Relaxed point defects in GeAl2Te2 (P-3m1)

Each is one defect in a periodic cell, named by the atoms that it adds and removes. Nearby atoms may have rearranged, and its site needn't be the most stable one. Unless it was free, the lattice is the bulk crystal's, which may come from another functional.

One Te vacancy (Al28Ge14Te27, charge -2), loosely relaxed in r2SCAN+rVV10:
69
Lattice="8.1425 7.0516 0 10.1782 -3.5258 0 4.0713 0 -20.4793" pbc="T T T"
Ge 10.179 -1.184 -20.029
Ge 14.253 -1.183 -20.042
Ge 8.141 2.345 -20.027
Ge 12.213 2.346 -20.027
Ge 16.288 2.344 -20.021
Ge 20.354 2.348 -20.021
Ge 14.251 5.874 -20.023
Al 10.195 -1.174 -17.566
Al 14.268 -1.169 -17.587
Al 8.145 2.357 -17.565
Al 12.225 2.361 -17.566
Al 16.297 2.355 -17.557
Al 20.355 2.362 -17.558
Al 14.27 5.884 -17.561
Te 4.082 0.006 -16.317
Te 8.166 0.002 -16.308
Te 12.239 -0.005 -16.321
Te 16.284 -0.008 -16.3
Te 10.181 3.524 -16.312
Te 14.26 3.522 -16.309
Te 18.324 3.53 -16.29
Te 6.276 -1.191 -12.838
Te 10.445 -1.042 -12.762
Te 12.147 2.491 -12.831
Te 10.316 6.081 -12.728
Te 16.239 2.252 -12.625
Te 7.868 2.467 -12.618
Al 12.749 0.103 -11.671
Al 15.291 -0.653 -11.621
Al 8.274 0.057 -11.588
Al 18.306 3.607 -11.616
Al 10.103 3.668 -11.579
Al 4.415 0.291 -11.546
Al 14.242 3.557 -11.541
Al 5.863 3.363 -9.188
Al 12.292 -0.005 -9.112
Al 18.317 3.533 -9.082
Al 4.159 -0.133 -9.024
Al 8.129 -0.017 -9.033
Al 10.185 3.512 -9.041
Al 14.18 3.488 -8.966
Te 7.994 4.607 -7.984
Te 12.256 -2.406 -7.812
Te 10.205 1.121 -7.805
Te 16.278 4.669 -7.755
Te 6.135 1.111 -7.657
Te 14.229 1.147 -7.645
Te 12.158 4.621 -7.606
Te 4.074 0.02 -4.107
Te 8.146 0.014 -4.107
Te 12.208 0.019 -4.107
Te 6.108 3.544 -4.104
Te 10.167 3.544 -4.1
Te 14.247 3.544 -4.1
Te 18.323 3.538 -4.118
Al 2.034 1.183 -2.853
Al 8.145 -2.345 -2.849
Al 6.109 1.185 -2.845
Al 10.173 1.184 -2.842
Al 14.246 1.183 -2.846
Al 8.136 4.713 -2.837
Al 12.208 4.712 -2.846
Ge 8.15 -2.335 -0.39
Ge 2.045 1.192 -0.394
Ge 6.113 1.193 -0.384
Ge 10.188 1.196 -0.383
Ge 14.258 1.192 -0.384
Ge 8.148 4.722 -0.378
Ge 12.219 4.717 -0.385

One Te vacancy (Al28Ge14Te27, charge -1, atomic moments summing to 0.3 μB), relaxed in r2SCAN+rVV10:
69
Lattice="8.1425 7.0516 0 10.1782 -3.5258 0 4.0713 0 -20.4793" pbc="T T T"
Ge 14.254 -1.183 -20.052
Ge 10.183 -1.184 -20.038
Ge 8.145 2.344 -20.035
Ge 12.217 2.346 -20.036
Ge 16.291 2.345 -20.034
Ge 20.361 2.346 -20.034
Ge 14.254 5.874 -20.031
Al 10.197 -1.178 -17.577
Al 14.266 -1.17 -17.599
Al 8.151 2.354 -17.576
Al 12.229 2.357 -17.577
Al 16.298 2.355 -17.574
Al 20.362 2.357 -17.573
Al 14.271 5.883 -17.57
Te 4.083 0.005 -16.327
Te 8.168 -0.002 -16.317
Te 12.237 -0.008 -16.329
Te 16.286 -0.008 -16.321
Te 10.188 3.521 -16.322
Te 14.262 3.522 -16.319
Te 18.329 3.523 -16.305
Te 6.212 -1.164 -12.811
Te 12.14 2.374 -12.802
Te 10.399 -1.14 -12.732
Te 16.175 2.193 -12.662
Te 7.876 2.425 -12.679
Te 10.299 6.032 -12.736
Al 15.47 -0.455 -11.574
Al 8.252 0.032 -11.573
Al 12.682 -0.012 -11.601
Al 4.326 0.369 -11.578
Al 18.292 3.502 -11.577
Al 10.084 3.604 -11.584
Al 14.197 3.54 -11.543
Al 5.922 3.419 -9.089
Al 10.161 3.524 -9.054
Al 4.146 0.014 -9.027
Al 8.142 -0.009 -9.026
Al 12.309 0 -9.046
Al 14.206 3.501 -8.985
Al 18.305 3.517 -9.045
Te 8.033 4.628 -7.892
Te 12.229 -2.384 -7.78
Te 10.219 1.146 -7.817
Te 12.164 4.7 -7.739
Te 16.275 4.684 -7.749
Te 6.15 1.134 -7.65
Te 14.236 1.182 -7.625
Te 4.078 0.017 -4.109
Te 8.15 0.013 -4.109
Te 12.212 0.017 -4.104
Te 6.112 3.542 -4.095
Te 10.179 3.543 -4.114
Te 14.246 3.545 -4.105
Te 18.326 3.537 -4.118
Al 8.146 -2.347 -2.854
Al 2.038 1.18 -2.853
Al 6.113 1.18 -2.845
Al 10.178 1.188 -2.847
Al 14.249 1.185 -2.846
Al 8.148 4.711 -2.845
Al 12.21 4.712 -2.847
Ge 8.153 -2.336 -0.396
Ge 2.048 1.191 -0.396
Ge 6.117 1.192 -0.386
Ge 10.19 1.196 -0.39
Ge 14.261 1.192 -0.386
Ge 8.155 4.721 -0.386
Ge 12.222 4.718 -0.388
